Relaxed structures from a DFT study of an interstitial O2 molecule in amorphous In-Ga-Zn oxide (In:Ga:Zn = 10:1:1)

They can include metastable forms and reference structures, such as a clean host or a free molecule. Learned potentials proposed many of the starting structures, and made any amorphous part.

A periodic cell (Ga6In60O107Zn6, charge -2), relaxed in HSE06:
179
Lattice="13.2396 0 0 0 13.2396 0 0 0 13.2396" pbc="T T T"
In 11.809 10.755 0.054
O 1.028 3.521 0.425
Zn 9.058 12.191 0.443
In 8.431 3.62 0.458
O 4.958 7.898 0.468
In 6.217 9.716 0.459
O 9.4 1.751 0.613
In 0.822 7.98 0.554
In 2.123 11.484 0.705
O 7.031 11.743 0.689
O 11.415 12.661 0.716
O 7.972 5.825 0.818
O 6.012 1.028 0.92
O 3.458 2.793 1.018
In 5.99 6.065 1.012
O 2.479 6.736 1.041
O 1.575 0.415 1.165
In 11.122 5.601 1.217
In 9.452 8.585 1.292
O 6.422 3.766 1.369
O 3.902 12.319 1.4
O 2.253 9.473 1.48
In 3.195 4.826 1.584
O 0.242 11.152 1.606
O 12.046 1.82 1.741
O 7.505 8.76 1.733
In 12.958 13.151 2.133
O 9.626 4.075 2.181
In 0.197 3.344 2.3
In 3.773 8.183 2.336
O 5.084 10.046 2.326
In 7.08 0.004 2.413
In 3.066 1.335 2.444
O -0.001 7.865 2.536
O 10.685 9.781 2.455
O 9.063 12.61 2.464
In 9.933 1.943 2.598
O 10.217 6.958 2.592
O 4.754 5.918 2.695
O 12.243 4.879 2.948
Ga 6.418 3.056 3.088
O 1.808 4.741 3.097
Ga 4.339 11.62 3.1
In 1.003 9.767 3.199
O 7.814 1.844 3.267
In 8.754 5.576 3.344
Zn 6.565 9.055 3.407
O 1.387 2.138 3.539
O 4.812 2.313 3.531
In 11.512 8.282 3.745
In 9.498 10.937 3.651
In 0.878 6.492 3.909
O 3.336 13.223 3.908
O 2.267 8.097 4.026
O 2.849 10.747 3.983
O 5.829 12.505 3.961
O 7.636 7.136 4.071
O 0.202 12.85 4.13
O 4.961 8.187 4.184
O 6.96 4.417 4.278
O 10.861 1.583 4.363
O 7.749 10.164 4.46
O 12.812 9.804 4.649
In 5.676 6.251 4.679
In 1.938 3.623 4.989
In 4.823 0.997 5.131
O 9.594 4.728 5.083
O 12.237 6.763 5.061
In 12.827 1.274 5.216
In 11.64 4.737 5.189
O 10.185 9.014 5.219
O 10.49 11.839 5.204
In 2.001 12.292 5.262
In 3.495 9.21 5.401
O 13.092 3.294 5.52
O 1.554 5.539 5.635
In 9.822 0.468 5.736
In 8.411 8.127 5.8
In 8.035 3.645 5.992
O 4.449 5.171 6.024
In 6.96 11.33 6.01
O 7.884 13.121 5.992
O 3.19 2.444 6.128
In 11.469 10.385 6.228
O 5.142 10.357 6.293
O 6.193 2.269 6.426
O 6.582 7.17 6.449
O 3.763 13.086 6.507
O 0.948 0.311 6.662
O 2.394 10.665 6.67
O 11.584 0.679 6.948
O 9.111 2.121 6.936
In 2.873 6.201 7.041
Zn 11.84 7.342 6.955
O 3.859 8.003 7.089
In 4.67 3.502 7.243
O 7.727 9.686 7.174
O 11.454 5.169 7.351
O 9.738 7.49 7.542
O 12.533 9.175 7.485
In 5.746 8.773 7.637
In 7.354 0.925 7.771
O 7.916 4.735 7.783
In 4.141 11.499 7.827
In 2.566 1.02 7.861
O 0.19 6.669 7.934
Zn 1.19 9.777 7.867
Zn 6.543 6.053 8.009
O 1.397 7.411 8.079
O 6.292 12.331 8.087
Ga 12.901 13.21 8.135
O 2.154 4.708 8.378
O 10.481 10.814 8.352
In 10.6 1.988 8.536
In 13.232 4.669 8.474
In 9.725 5.526 8.475
In 9.029 9.181 8.73
O 0.116 11.469 8.73
O 3.737 2.421 8.836
O 12.619 2.755 8.783
O 5.191 4.872 8.843
O 7.062 7.799 9.03
O 8.946 0.564 9.217
O 1.019 0.685 9.312
O 5.01 10.081 9.253
O 3.593 12.864 9.292
O 6.592 1.99 9.449
In 12.048 9.826 9.512
O 11.671 0.431 9.587
O 9.838 3.602 9.609
O 2.135 9.591 9.561
In 6.41 11.412 10.014
In 10.18 12.217 10.031
In 3.148 4.136 10.104
In 6.513 3.925 10.246
In 1.67 7.647 10.217
O 12.932 8.109 10.235
O 8.351 10.797 10.167
In 4.673 1.141 10.259
Ga 13.171 1.904 10.389
O 10.284 8.854 10.408
O 12.519 5.1 10.506
O 10.064 6.093 10.502
In 0.707 12.2 10.684
In 6.19 7.595 10.844
O 4.225 7.73 10.932
In 8.017 1.139 11.047
O 1.505 3.004 11.006
Ga 10.877 4.254 11.005
In 3.486 9.88 11.066
O 11.987 11.275 11.143
O 4.727 3.246 11.195
O 6.996 5.697 11.154
O 2.265 5.795 11.218
O 6.278 13.151 11.158
O 11.79 2.659 11.559
In 11.603 7.404 11.563
Zn 8.979 9.645 11.634
O 0.249 0.675 11.887
O 2.164 11.384 11.902
O 9.529 13.171 11.879
O 7.375 2.879 11.988
O 5.192 10.678 12.037
In 0.599 4.715 12.058
In 8.706 6.331 12.118
O 7.55 8.399 12.142
O 3.856 0.914 12.211
O 2.192 8.342 12.171
Ga 3.499 6.952 12.572
O 10.095 4.589 12.707
In 1.926 1.738 12.752
In 11.226 1.185 12.884
O 12.462 8.905 12.942
In 5.269 12.663 13.033
O 4.411 5.306 13.092
O 12.753 6.163 13.149
O 10.21 7.301 13.125
In 5.25 2.695 13.156
O 9.695 10.362 13.233
